Relaxed structures from a DFT study of a free-standing (111) film of 5 cation layers cut from polar orthorhombic (Pca21) Hf0.5Zr0.5O2; polar axis c, Hf and Zr in alternate planes, at -3% biaxial strain, with 1 × (OH⁻ added on the positive face and H⁺ added on the negative face) per 43 Å² cell

They can include metastable forms, forms that only their symmetry keeps from distorting, and reference structures, such as a clean host or a free molecule. Many lattices were held, and may come from another functional. Learned potentials proposed many of the starting structures, and made any amorphous part.

A film (2 H, 10 Hf, 41 O and 10 Zr atoms), relaxed in r2SCAN+rVV10:
63
Lattice="6.9276 0 0 3.4352 6.1645 0 0 0 30.3" pbc="T T F"
H 2.1 3.254 7.01
O 2.058 2.566 7.681
O 4.98 3.542 8.12
O 7.426 4.643 8.15
O 7.019 0.556 8.265
Zr 6.965 2.74 8.799
Hf 5.126 5.435 9.047
Zr 8.676 5.912 9.107
O 3.204 0.619 9.165
Hf 3.497 2.602 9.243
O 3.253 4.579 9.707
O 5.391 1.7 9.919
O 8.354 2.696 10.214
O 6.015 4.273 10.451
O 0.975 0.159 11.004
O 8.43 5.608 11.15
O 3.592 2.606 11.42
Zr 3.405 4.712 11.909
Hf 5.096 1.336 12.104
Zr 1.735 1.695 12.059
Hf 6.925 4.492 12.237
O 6.706 2.464 12.398
O 3.289 0.344 12.736
O 8.804 3.698 12.959
O 4.981 4.526 13.123
O 6.205 0.048 13.343
O 4.451 2.083 14.057
O 1.537 1.408 14.187
O 7.037 4.566 14.493
Zr 3.386 0.491 14.931
Hf 8.545 3.287 15.114
Zr 5.203 3.651 15.084
Hf 6.939 0.293 15.238
O 3.246 4.418 15.324
O 6.734 2.299 15.774
O 5.288 5.664 15.978
O 5.008 0.28 16.104
O 2.754 2.021 16.359
O 7.957 4.006 17.091
O 4.998 3.401 17.22
O 7.038 0.365 17.523
Zr 6.836 2.462 17.948
Zr 8.651 5.601 18.102
Hf 3.453 2.277 18.243
Hf 5.046 5.268 18.188
O 3.261 0.219 18.314
O 3.253 4.259 18.83
O 5.283 1.477 18.978
O 1.538 2.183 19.123
O 6.25 3.994 19.376
O 8.434 5.391 20.219
O 4.463 5.973 20.17
O 3.556 2.348 20.546
Hf 5.02 1.034 21.082
Zr 1.715 1.484 21.105
Zr 3.371 4.397 21.086
O 6.681 2.137 21.32
Hf 6.805 4.273 21.291
O 3.257 0.202 21.909
O 8.622 3.482 21.98
O 5.004 4.068 22.13
O 9.666 6.025 22.461
H 9.351 5.654 23.29

A film (2 H, 10 Hf, 41 O and 10 Zr atoms), relaxed in r2SCAN+rVV10:
63
Lattice="6.9276 0 0 3.4352 6.1645 0 0 0 30.3" pbc="T T F"
H 2.099 3.257 7.005
O 2.056 2.571 7.677
O 4.98 3.542 8.114
O 7.42 4.648 8.148
O 7.019 0.559 8.258
Zr 6.964 2.741 8.794
Hf 5.127 5.436 9.04
Zr 8.675 5.915 9.101
O 3.203 0.623 9.161
Hf 3.496 2.605 9.238
O 3.252 4.582 9.7
O 5.391 1.701 9.914
O 8.352 2.701 10.21
O 6.009 4.276 10.447
O 0.972 0.164 10.998
O 8.429 5.609 11.144
O 3.592 2.609 11.414
Zr 3.405 4.714 11.902
Hf 5.096 1.338 12.098
Zr 1.735 1.697 12.053
Hf 6.926 4.494 12.231
O 6.705 2.466 12.394
O 3.288 0.346 12.727
O 8.805 3.7 12.953
O 4.98 4.53 13.118
O 6.202 0.049 13.338
O 4.447 2.086 14.05
O 1.537 1.408 14.18
O 7.038 4.569 14.483
Zr 3.386 0.492 14.924
Hf 8.544 3.288 15.106
Zr 5.204 3.655 15.075
Hf 6.94 0.293 15.232
O 3.246 4.418 15.319
O 6.732 2.3 15.761
O 5.291 5.663 15.97
O 5.007 0.284 16.102
O 2.75 2.022 16.353
O 7.945 4.013 17.08
O 5 3.399 17.214
O 7.04 0.365 17.508
Zr 6.834 2.46 17.931
Zr 8.654 5.598 18.097
Hf 3.461 2.277 18.232
Hf 5.045 5.268 18.186
O 3.262 0.218 18.319
O 3.244 4.255 18.809
O 5.292 1.47 18.972
O 1.537 2.185 19.1
O 6.247 3.987 19.383
O 4.443 5.972 20.14
O 8.437 5.386 20.229
O 3.566 2.359 20.524
Hf 5.012 1.034 21.074
Zr 1.711 1.488 21.062
Zr 3.363 4.393 21.086
Hf 6.804 4.275 21.295
O 6.66 2.134 21.365
O 3.225 0.216 21.873
O 8.615 3.447 21.937
O 4.994 4.109 22.143
O 9.573 5.962 22.444
H 6.526 0.004 23.295
